Relaxed structures: amorphous B78C15N7 at 2.372 g/cm³

A learned potential made each cell by melting and quenching, and DFT then relaxed it at 0 K.

A cell of the glass, at a fixed density (B77C15N7), relaxed in r2SCAN+rVV10:
99
Lattice="9.1952 0 0 0 9.1952 0 0 0 9.1952" pbc="T T T"
B 3.497 0.026 0.098
B 5.586 5.139 0.213
B 8.402 8.652 0.265
C 0.664 9.128 0.293
B 1.455 2.68 0.405
B 3.154 2.749 0.443
C 0.55 4.008 0.384
B 8.367 6.83 0.514
B 4.156 7.76 0.477
B 5.682 6.98 0.621
B 6.903 8.201 0.56
B 3.877 4.245 0.747
B 2.589 5.45 1.014
B 4.002 1.425 1.055
B 7.118 2.077 1.216
B 0.738 1.273 1.291
B 2.065 0.074 1.471
B 0.738 5.021 1.527
C 5.161 4.428 1.628
B 3.031 6.983 1.635
B 6.963 0.41 1.75
N 8.869 6.138 1.688
B 5.559 1.566 1.829
B 2.361 1.969 1.841
B 5.701 5.872 2.004
B 8.431 1.417 2.127
B 4.63 7.243 2.083
B 5.982 3.218 2.311
B 3.948 5.444 2.338
N 2.22 7.987 2.528
B 8.051 6.05 2.875
N 6.665 5.964 3.047
B 5.773 0.244 3.084
B 8.192 2.828 3.054
B 1.605 4.569 3.124
C 4.666 8.328 3.251
B 2.242 2.809 3.413
B 3.21 8.758 3.509
C 6.837 3.479 3.636
B 1.46 7.218 3.618
B 5.49 2.304 3.724
B 8.162 1.115 3.835
B 0.499 3.456 3.775
B 3.346 4.831 3.79
B 6.88 4.958 4.194
C 1.964 5.813 4.199
N 8.43 5.683 4.303
B 4.032 2.992 4.367
B 6.311 0.861 4.456
B 0.548 4.999 4.548
N 0.447 7.808 4.455
N 0.2 1.052 4.727
B 7.065 2.293 4.724
C 2.614 0.242 4.83
B 1 9.13 4.77
B 2.783 1.92 4.946
B 1.089 2.27 4.873
B 8.47 7.063 4.94
B 4.55 8.201 4.867
B 4.394 4.476 5.331
N 5.964 4.925 5.528
B 3.144 5.883 5.477
C 5.529 0.048 5.6
B 0.61 3.74 5.698
C 7.332 7.249 5.949
C 3.828 7.282 5.95
B 1.482 5.288 6.08
B 3.771 3.01 6.158
B 6.167 6.234 6.196
B 2.991 8.698 6.227
B 7.436 2.47 6.386
B 2.049 2.912 6.444
B 5.091 1.081 6.492
B 6.127 8.116 6.483
B 6.814 4.138 6.687
B 3.078 4.568 6.707
B 8.578 3.729 6.805
C 5.039 7.025 6.979
C 4.684 2.216 7.304
B 7.81 7.687 7.397
B 0.627 5.86 7.521
B 6.131 2.736 7.607
B 7.929 5.042 7.713
B 2.623 0.41 7.781
B 7.264 1.31 7.798
B 8.646 2.207 7.793
B 2.144 2.128 7.985
C 8.538 6.517 8.157
C 7.365 8.935 8.215
B 3.389 5.219 8.435
B 4.59 6.556 8.407
B 0.769 1.362 8.548
B 3.769 1.577 8.471
B 6.674 4.214 8.512
B 8.486 3.746 8.658
B 1.561 5.223 8.822
C 7.27 2.56 8.91
B 1.954 8.412 8.963
B 2.671 6.831 9.055

A cell of the glass, at a fixed density (B79C15N7), relaxed in r2SCAN+rVV10:
101
Lattice="9.2545 0 0 0 9.2545 0 0 0 9.2545" pbc="T T T"
B 8.731 3.618 0.028
B 3.57 7.137 0.18
B 5.139 0.783 0.387
B 5.343 7.181 0.379
B 9.159 5.868 0.635
B 6.908 0.735 0.671
B 0.684 2.508 0.657
N 3.406 3.007 0.746
B 1.448 9.13 0.704
B 5.91 2.364 0.979
B 5.553 4.88 1.005
B 2.079 3.587 1.135
B 1.546 5.579 1.242
B 4.354 6.023 1.239
B 5.844 8.681 1.337
B 4.253 1.973 1.435
B 2.871 8.353 1.406
B 2.795 6.603 1.611
B 8.525 3.023 1.672
B 8.121 4.813 1.657
B 4.219 0.092 1.813
C 7.305 1.972 1.877
C 6.673 5.305 2.012
B 5.94 6.8 1.977
B 1.2 8.693 2.343
B 7.373 0.152 2.376
B 0.918 2.929 2.36
B 0.215 5.75 2.36
B 1.549 4.574 2.667
B 8.859 8.677 2.71
B 5.222 2.577 2.821
B 4.04 1.3 3.045
B 9.109 4.145 3.009
B 2.337 7.578 3.03
B 5.625 8.422 3.023
B 3.548 6.152 3.118
B 0.402 7.247 3.218
C 1.404 1.824 3.295
B 7.075 1.735 3.459
B 6.044 5.161 3.501
B 0.664 0.619 3.565
B 5.181 6.879 3.686
C 5.142 3.853 3.76
C 2.677 4.94 3.799
C 6.557 0.193 3.921
B 2.767 2.011 3.893
B 5.379 1.251 4.126
B 3.522 3.631 4.07
B 3.733 7.643 4.092
B 8.575 3.885 4.605
B 3.756 0.888 4.748
C 7.589 2.645 4.703
B 6.047 2.809 4.749
C 6.2 6.131 4.801
B 8.823 7.861 4.77
B 9.243 0.312 5.14
B 7.463 9.118 5.225
C 2.511 5.03 5.316
B 4.693 3.608 5.388
B 7.429 7.053 5.366
B 3.109 2.324 5.521
B 3.62 8.597 5.467
B 8.079 1.561 5.741
B 4.853 1.867 5.709
N 9.023 4.697 5.795
B 5.607 5.218 5.996
B 1.127 5.209 6.105
B 3.725 4.808 6.344
B 0.484 1.45 6.48
B 7.98 5.317 6.624
B 3.799 7.405 6.602
B 0.804 8.908 6.591
C 1.924 2.315 6.665
B 6.917 0.778 6.857
C 5.347 1.023 6.92
B 8.185 6.999 6.875
B 2.503 8.579 6.874
B 5.127 8.626 6.939
N 6.597 4.805 6.99
B 7.034 8.291 7.119
B 8.23 1.816 7.485
C 1.347 6.037 7.485
B 2.121 3.431 7.694
N 3.469 4.117 7.698
B 2.587 7.004 7.793
B 8.783 8.2 7.925
N 3.161 0.307 8.022
B 0.134 0.608 8.045
B 2.156 1.383 8.04
C 4.631 0.558 8.111
B 6.678 3.856 8.077
B 5.65 7.613 8.095
N 7.91 3.115 8.2
B 9.177 6.519 8.211
B 7.699 0.324 8.405
B 1.045 5.253 8.785
C 1.182 3.722 8.943
B 4.131 3.674 8.897
B 2.622 8.409 8.916
C 1.107 1.167 9.214
N 5.667 3.674 9.23

A cell of the glass, at a fixed density (B77C15N7), relaxed in r2SCAN+rVV10:
99
Lattice="9.1952 0 0 0 9.1952 0 0 0 9.1952" pbc="T T T"
B 6.805 1.992 0.061
B 6.92 3.772 0.074
B 4.724 6.164 0.093
C 6.02 7.11 0.081
N 1.919 1.117 0.717
B 5.401 4.409 0.739
C 4.351 0.116 0.765
B 5.172 1.492 0.935
C 2.817 3.918 0.969
B 8.665 8.134 0.952
B 2.807 9.153 1.013
B 4.251 3.136 1.081
B 8.867 6.33 1.066
B 7.227 7.117 1.088
C 2.306 7.667 1.128
B 5.037 7.879 1.092
N 0.163 2.926 1.17
B 3.741 5.177 1.228
B 7.786 2.868 1.331
B 0.903 1.661 1.547
B 3.603 6.844 1.608
B 6.779 1.318 1.747
B 1.396 3.919 1.755
C 6.825 4.284 1.752
B 0.821 7.403 1.836
B 7.434 8.831 2.036
B 7.566 5.737 2.157
B 5.352 3.781 2.477
C 5.41 2.038 2.576
B 9.133 8.784 2.587
B 0.112 5.91 2.747
B 6.645 7.271 2.714
B 6.891 2.86 2.82
B 4.887 7.255 2.821
C 0.745 0.971 2.941
C 1.128 4.635 3.092
B 3.696 6.069 3.084
B 2.063 0.854 3.591
B 4.403 4.629 3.607
B 0.209 7.41 3.652
B 7.784 8.24 3.679
B 2.579 5.013 3.799
B 7.824 6.472 3.821
B 4.801 1.11 3.857
B 0.205 1.876 4.189
B 7.892 2.916 4.17
B 0.391 3.663 4.158
B 4.911 8.038 4.282
C 3.305 0.958 4.422
N 5.732 0.165 4.508
C 7.089 0.169 4.54
B 3.502 3.787 4.872
B 2.678 6.498 4.868
B 1.301 7.539 4.942
B 7.929 1.399 5.118
B 5.137 4.43 5.095
B 8.265 4.268 5.242
B 7.24 5.629 5.169
C 3.08 2.327 5.32
B 1.446 2.579 5.305
C 3.955 7.459 5.386
B 2.878 8.786 5.409
B 2.509 4.904 5.607
B 0.386 1.203 5.835
B 7.25 2.917 5.84
B 0.742 4.141 5.804
B 1.232 8.937 6.07
B 5.867 5.509 6.168
B 1.393 5.925 6.192
B 5.733 3.666 6.427
B 0.566 7.376 6.425
B 4.48 6.414 6.529
B 3.761 2.202 6.817
B 0.732 2.677 6.842
B 8.535 3.596 6.849
B 7.21 4.694 6.815
B 8.286 1.853 6.861
B 3.955 8.005 7.037
B 2.546 9.027 7.197
N 4.82 2.943 7.412
N 5.096 8.804 7.492
B 2.486 5.506 7.687
B 1.059 8.325 7.747
N 3.162 1.159 7.776
B 0.954 6.524 7.797
C 3.732 6.46 7.992
C 7.596 1.215 8.117
N 1.412 2.878 8.17
C 7.473 9.024 8.16
B 8.11 4.444 8.263
B 6.195 8.201 8.251
B 4.288 0.341 8.417
B 2.375 7.432 8.604
B 8.891 8.719 8.575
B 2.139 1.727 8.674
B 2.119 4.187 8.703
B 5.324 2.923 8.855
B 0.193 5.452 8.904
B 0.337 3.665 8.996

A cell of the glass, at a fixed density (B79C15N7), relaxed in r2SCAN+rVV10:
101
Lattice="9.2545 0 0 0 9.2545 0 0 0 9.2545" pbc="T T T"
B 4.369 1.39 0.101
B 3.805 7.46 0.136
B 7.549 0.365 0.164
C 2.756 1.283 0.229
B 8.425 6.066 0.194
B 4.892 8.88 0.176
C 9.076 8.993 0.197
B 1.547 4.968 0.511
B 6.552 3.36 0.564
N 5.986 4.77 0.754
B 6.728 6.132 0.755
B 0.128 7.434 0.896
B 8.365 3.007 1.177
B 6.262 8.636 1.22
B 5.141 2.432 1.319
B 8.945 4.55 1.312
B 1.709 6.565 1.344
N 2.988 7.331 1.31
B 0.425 0.33 1.506
B 4.983 0.696 1.625
B 2.016 1.099 1.581
B 4.949 4.77 1.86
C 6.215 7.15 1.853
B 7.298 0.592 1.966
B 6.795 2.409 2.028
N 4.284 3.498 2.028
B 1.304 5.084 2.32
B 3.307 8.068 2.522
B 8.291 1.968 2.629
B 5.128 6.294 2.606
B 0.491 6.716 2.647
C 3.837 0.281 2.671
C 8.632 0.34 2.701
C 8.903 5.341 2.682
B 3.144 3.13 2.82
B 2.685 1.434 3.08
B 6.337 7.258 3.52
B 7.04 3.073 3.653
B 4.821 0.247 3.846
B 1.907 4.23 3.782
B 7.863 5.122 3.843
N 3.188 7.368 3.812
N 5.871 8.564 4.048
C 0.61 7.467 4.091
B 9.192 8.973 4.051
B 8.826 2.522 4.219
B 4.396 6.703 4.201
B 2.765 2.603 4.323
B 0.123 4.189 4.29
B 5.772 2.585 4.555
C 7.178 6.397 4.576
B 1.763 1.086 4.733
B 2.14 7.74 4.728
B 6.494 0.202 4.945
B 7.84 3.776 4.941
C 5.202 1.251 5.042
B 0.054 1.144 5.114
C 1.338 4.914 5.117
B 8.387 7.352 5.15
B 0.748 6.374 5.306
B 4.154 2.67 5.351
B 8.038 9.217 5.411
N 4.752 6.347 5.574
B 6.144 5.926 5.762
B 2.559 0.113 5.873
B 4.368 1.094 6.36
B 2.55 7.676 6.388
B 1.188 1.13 6.529
B 1.465 4.109 6.452
B 7.632 3.831 6.629
C 9.111 6.737 6.607
B 8.712 0.801 6.775
B 4.009 6.793 6.751
C 4.065 2.801 6.887
B 8.186 8.215 6.869
B 3.706 8.9 7.039
B 6.581 5.095 7.227
B 1.315 2.607 7.335
B 8.151 2.326 7.427
B 2.782 3.527 7.425
B 9.212 3.846 7.392
B 8.37 5.528 7.434
B 1.135 7.309 7.519
B 1.959 8.856 7.452
N 7.012 7.832 7.749
B 5.117 0.474 7.898
B 5.114 2.213 7.867
B 6.604 3.038 7.895
B 0.328 9.063 7.98
C 4.161 6.323 8.298
B 7.044 6.463 8.317
B 3.418 5.027 8.496
C 6.416 8.88 8.549
B 5.621 5.583 8.642
B 3.248 0.024 8.708
B 0.115 2.883 8.829
B 2.056 2.573 8.896
B 0.104 4.802 8.874
B 0.952 6.44 8.995
B 7.705 2.153 9.069
C 2.683 3.991 9.138

A cell of the glass, at a fixed density (B77C15N7), relaxed in r2SCAN+rVV10:
99
Lattice="9.1952 0 0 0 9.1952 0 0 0 9.1952" pbc="T T T"
B 6.352 6.342 -0.001
B 2.128 4.951 0.342
N 4.193 7.87 0.324
B 2.332 3.085 0.356
C 7.694 1.234 0.557
B 4.918 2.841 0.67
B 8.485 9.133 0.669
B 8.851 2.298 0.869
B 6.295 3.365 1.04
B 7.9 3.734 1.016
B 5.086 6.914 1.163
B 6.828 7.345 1.155
B 3.811 9.192 1.155
B 6.343 1.582 1.263
B 1.32 2.14 1.472
B 0.436 5.864 1.799
C 5.363 0.585 1.992
B 2.051 5.327 2.037
B 4.437 5.524 2.012
C 9.117 8.825 2.019
B 7.95 6.401 2.144
B 5.065 3.964 2.183
B 8.436 4.65 2.226
B 2.104 3.515 2.313
B 5.869 8.31 2.333
B 1.636 0.702 2.362
B 0.206 7.386 2.53
B 7.745 8.114 2.482
C 2.977 9.178 2.511
B 0.186 2.951 2.587
B 4.086 1.177 2.657
B 3.836 2.886 2.947
B 0.808 4.614 2.98
B 4.665 6.778 2.987
C 0.296 0.511 3.215
B 5.843 5.106 3.249
N 7.388 5.383 3.208
B 3.008 6.167 3.374
B 3.134 8.013 3.6
C 9.006 1.873 3.715
B 5.264 3.565 3.9
B 6.857 8.531 3.888
B 1.225 6.957 4.001
B 5.541 7.531 4.055
B 0.636 8.664 4.254
B 3.21 3.597 4.36
C 0.528 5.47 4.429
B 8.176 5.245 4.454
C 3.194 5.193 4.714
B 7.817 1.925 4.843
B 6.106 2.502 4.956
B 6.75 0.605 5.186
B 0.411 1.858 5.215
B 1.699 4.582 5.191
C 3.243 8.454 5.204
B 6.121 8.25 5.316
B 5.924 4.45 5.417
B 1.75 8.021 5.41
B 1.762 2.958 5.539
B 4.577 7.567 5.592
N 7.483 4.778 5.666
B 0.663 0.14 5.804
B 3.604 0.619 5.846
B 0.989 6.239 5.891
B 4.957 1.629 5.996
B 4.253 5.872 5.953
B 8.305 0.825 6.126
B 3.211 2.304 6.086
B 7.467 3.215 6.1
B 2.563 5.599 6.183
B 1.705 1.379 6.445
B 5.605 0.049 6.583
B 5.719 3.054 6.731
B 2.231 3.99 6.975
B 7.833 5.693 6.953
N 9.149 6.371 6.963
B 5.248 4.795 7.051
B 9.033 0.31 7.523
B 4.04 3.203 7.513
B 3.542 5.113 7.478
C 7.12 2.828 7.583
N 1.127 1.142 7.914
C 6.556 5.448 7.955
B 0.488 7.408 7.983
C 6.12 0.033 8.093
B 7.134 1.348 8.231
B 2.184 0.191 8.446
B 1.3 3.898 8.38
N 1.924 7.93 8.353
C 8.616 8.309 8.513
B 7.069 4.01 8.692
B 7.114 8.144 8.688
B 4.728 9.115 8.728
B 8.867 3.579 8.835
N 3.102 5.725 8.77
C 3.516 0.864 8.943
B 0.937 2.307 8.921
B 3.029 7.165 8.856
C 3.717 2.432 8.985

A cell of the glass, at a fixed density (B79C15N7), relaxed in r2SCAN+rVV10:
101
Lattice="9.2545 0 0 0 9.2545 0 0 0 9.2545" pbc="T T T"
B 0.893 4.222 0.199
C 8.586 4.624 0.397
B 4.642 8.185 0.437
B 5.449 3.654 0.52
B 0.605 7.163 0.49
B 0.276 1.158 0.622
B 2.347 2.43 0.608
B 6.465 2.184 0.823
C 1.747 8.12 0.839
N 3.524 1.585 1.078
N 1.883 3.753 1.125
B 7.3 3.794 1.141
B 9.104 5.847 1.321
B 4.798 2.296 1.531
C 6.14 4.746 1.619
B 7.202 7.75 1.677
B 5.393 7.757 1.869
B 6.314 6.271 2.095
B 0.944 1.057 2.233
C 5.998 1.407 2.291
B 4.813 3.988 2.252
B 1.881 8.785 2.317
B 2.757 1.072 2.373
B 2.097 3.964 2.599
B 6.264 9.113 2.617
N 9.006 5.835 2.761
B 7.095 2.343 2.942
B 6.488 3.907 3.028
B 3.804 5.152 3.013
B 7.804 6.703 2.986
B 4.92 6.588 3.132
B 1.831 2.342 3.24
B 5.244 2.543 3.201
B 7.945 8.42 3.174
B 0.351 8.996 3.301
B 4.859 8.319 3.492
B 3.364 9.104 3.518
B 2.387 5.407 3.694
B 0.279 1.383 3.789
B 0.686 5.485 3.804
B 6.466 6.115 3.899
B 3.235 1.565 4.033
B 1.853 8.227 4.034
C 8.105 1.952 4.139
C 6.554 8.941 4.221
C 6.627 4.642 4.375
C 1.725 6.733 4.551
B 7.257 7.509 4.652
B 1.701 1.743 4.843
B 5.39 7.064 4.774
B 6.963 1.116 4.934
B 3.661 4.659 4.861
B 0.882 0.111 4.967
B 2.669 0.248 5.136
B 4.176 2.935 5.087
B 8.61 2.999 5.205
B 5.335 4.256 5.229
B 0.161 4.559 5.288
B 0.441 6.303 5.359
B 7.653 4.386 5.494
B 1.035 3.135 5.708
B 2.767 3.571 5.896
B 4.703 5.801 5.891
B 8.382 7.401 5.923
N 0.071 8.81 6.232
C 6.521 1.877 6.292
B 1.879 6.559 6.298
B 3.075 5.345 6.362
B 5.317 2.904 6.451
N 3.241 9.186 6.495
B 8.486 5.573 6.577
C 9.153 2.289 6.692
B 7.652 3 6.665
B 8.685 0.753 6.85
B 5.652 4.644 6.927
B 0.924 5.066 6.858
B 3.759 2.578 7.029
C 7.219 4.487 7.107
B 2.623 8.099 7.32
B 3.678 0.944 7.402
B 0.906 8.185 7.429
B 7.179 1.181 7.525
B 2.998 4.088 7.609
B 4.244 5.468 7.649
B 8.088 6.868 7.703
B 0.922 2.636 7.811
N 1.432 4.136 8.028
B 4.702 3.789 8.149
B 8.08 5.128 8.23
B 4.203 7.049 8.303
C 6.858 7.499 8.338
C 5.519 7.9 8.269
N 0.037 7.459 8.425
B 5.39 0.182 8.664
B 1.884 0.007 8.779
C 1.444 1.644 8.854
C 6.621 1.132 8.977
B 3.799 0.449 9.23
B 3.04 8.018 9.198
B 7.957 8.156 9.237
B 8.062 0.562 9.25
